Relaxed structures: F-43m InSb(110) on C2/c SrGa4O7(001)

2 cells of InSb(110) on 1 of SrGa4O7(001), with [1-1-2] along [1-10]; the film is strained by +3.1% and −0.2% in the plane and −1.2% along its normal. The learned potential PET-MAD placed the film on the substrate, for up to three pairs of terminations. DFT then relaxed up to 6 Å on each side of the interface, with the rest of the substrate held and the rest of the film rigid, and the same atoms of each slab alone.

The interface (28 Ga, 20 In, 49 O, 20 Sb and 7 Sr atoms), relaxed in r2SCAN+rVV10:
124
Lattice="8.1554 0 0 2.9508 7.6028 0 0 0 53.76" pbc="T T F"
O 0.523 1.129 6.609
O 6.069 3.232 6.828
O 4.337 5.759 6.912
O 9.598 6.883 7.191
Sr 5.221 1.294 7.44
Ga 3.28 7.075 7.358
Ga 1.445 2.208 7.586
Ga 5.489 4.641 7.691
Ga 8.845 5.499 8.002
O 9.634 3.9 8.068
O 7.049 5.666 8.349
O 2.806 1.517 8.618
O 3.468 7.36 9.327
O 4.863 4.146 9.415
O 6.196 1.445 9.701
Ga 2.104 0.477 9.985
O 9.13 5.996 9.985
Ga 7.239 5.741 10.204
Ga 7.1 0.005 10.274
Sr 2.636 3.819 10.274
Ga 5.755 3.009 10.511
O 6.227 7.035 10.892
O 7.158 4.127 11.124
O 1.694 1.714 11.306
O 4.652 2.656 11.939
O 7.431 0.219 12.133
O 3.005 4.928 12.416
Ga 0.603 1.399 12.727
Sr 3.845 0.538 12.998
Ga 7.419 4.404 12.962
O 8.235 6.038 12.998
Ga 10.054 6.207 13.033
Ga 4.214 3.872 13.269
O 8.211 2.909 13.58
O 5.795 4.682 13.863
O 1.578 0.551 14.057
O 3.522 2.94 14.685
O 10.411 6.412 14.879
O 5.044 0.582 15.162
Ga 3.836 7.222 15.473
Sr 1.255 2.953 15.744
Ga 6.152 4.886 15.709
O 7.971 5.056 15.744
Ga 8.787 6.69 15.78
Ga 4.497 2.092 16.015
O 5.045 6.165 16.326
O 5.824 3.272 16.609
O 0.447 0.835 16.803
O 3.377 1.783 17.431
O 9.107 6.949 17.625
O 1.73 4.056 17.908
Ga 7.483 0.527 18.219
Ga 6.144 3.531 18.455
O 6.96 5.165 18.49
Ga 8.779 5.335 18.526
Sr 5.521 7.268 18.49
Ga 2.939 2.999 18.761
O 6.936 2.036 19.072
O 4.52 3.809 19.355
O 3.254 7.281 19.549
O 2.256 2.057 20.164
O 9.144 5.539 20.374
O 6.704 7.265 20.698
Ga 2.553 6.369 20.967
Sr 8.115 2.094 21.249
Ga 4.898 4.013 21.183
O 6.704 4.193 21.212
Ga 7.549 5.801 21.329
Ga 3.26 1.222 21.467
O 3.808 5.324 21.766
O 4.61 2.37 22.052
O 10.239 7.586 22.288
O 2.111 0.961 22.876
O 7.899 6.013 23.169
O 8.416 3.059 23.522
Sr 4.438 6.366 23.83
Ga 9.272 7.166 23.791
Ga 4.78 2.666 23.91
O 5.684 4.231 23.985
Ga 1.702 2.186 24.194
Ga 7.479 4.458 24.202
O 3.147 3.368 24.472
O 5.392 1.033 24.59
O 10.448 6.309 24.905
In 2.348 4.596 26.201
In 4.583 0.445 26.528
Sb 2.014 1.558 26.693
Sb 7.798 5.24 26.661
Sb 6.171 1.349 28.681
In 6.261 4.152 28.736
Sb 3.634 5.139 28.658
In 0.635 0.33 28.769
In 4.779 0.398 30.95
Sb 2.097 1.355 30.951
In 2.177 4.199 30.95
Sb 7.651 5.156 30.951
In 0.702 0.398 33.23
Sb 6.175 1.355 33.231
In 6.255 4.199 33.23
Sb 3.573 5.156 33.231
In 4.779 0.398 35.51
Sb 2.097 1.355 35.51
In 2.177 4.199 35.51
Sb 7.651 5.156 35.51
In 0.702 0.398 37.79
Sb 6.175 1.355 37.79
In 6.255 4.199 37.79
Sb 3.573 5.156 37.79
In 4.779 0.398 40.069
Sb 2.097 1.355 40.07
In 2.177 4.199 40.069
Sb 7.651 5.156 40.07
In 0.702 0.398 42.349
In 6.255 4.199 42.349
Sb 6.175 1.355 42.35
Sb 3.573 5.156 42.35
Sb 2.144 1.368 44.607
Sb 7.697 5.17 44.607
In 4.823 0.411 44.682
In 2.221 4.213 44.682
In 0.323 0.113 46.323
In 5.876 3.915 46.323
Sb 6.039 1.234 47.133
Sb 3.437 5.036 47.133

The strained slab of F-43m InSb(110) alone (20 In and 20 Sb atoms), relaxed in r2SCAN+rVV10:
40
Lattice="8.1554 0 0 2.9508 7.6028 0 0 0 34.56" pbc="T T F"
Sb 1.946 1.265 6.793
Sb 7.499 5.066 6.793
In 4.389 0.147 7.617
In 1.787 3.948 7.617
In 0.746 0.447 9.238
In 6.299 4.249 9.238
Sb 6.218 1.402 9.338
Sb 3.615 5.203 9.338
In 4.766 0.419 11.579
Sb 2.084 1.376 11.579
In 2.164 4.221 11.579
Sb 7.637 5.177 11.579
In 0.688 0.419 13.859
Sb 6.162 1.376 13.859
In 6.242 4.221 13.859
Sb 3.56 5.177 13.859
In 4.766 0.419 16.138
Sb 2.084 1.376 16.139
In 2.164 4.221 16.138
Sb 7.637 5.177 16.139
In 0.688 0.419 18.418
Sb 6.162 1.376 18.419
In 6.242 4.221 18.418
Sb 3.56 5.177 18.419
In 4.766 0.419 20.698
Sb 2.084 1.376 20.699
In 2.164 4.221 20.698
Sb 7.637 5.177 20.699
In 0.688 0.419 22.978
Sb 6.162 1.376 22.979
In 6.242 4.221 22.978
Sb 3.56 5.177 22.979
Sb 2.131 1.389 25.235
Sb 7.684 5.191 25.235
In 4.81 0.432 25.311
In 2.208 4.234 25.311
In 0.31 0.135 26.951
In 5.863 3.936 26.951
Sb 6.026 1.255 27.762
Sb 3.423 5.057 27.762
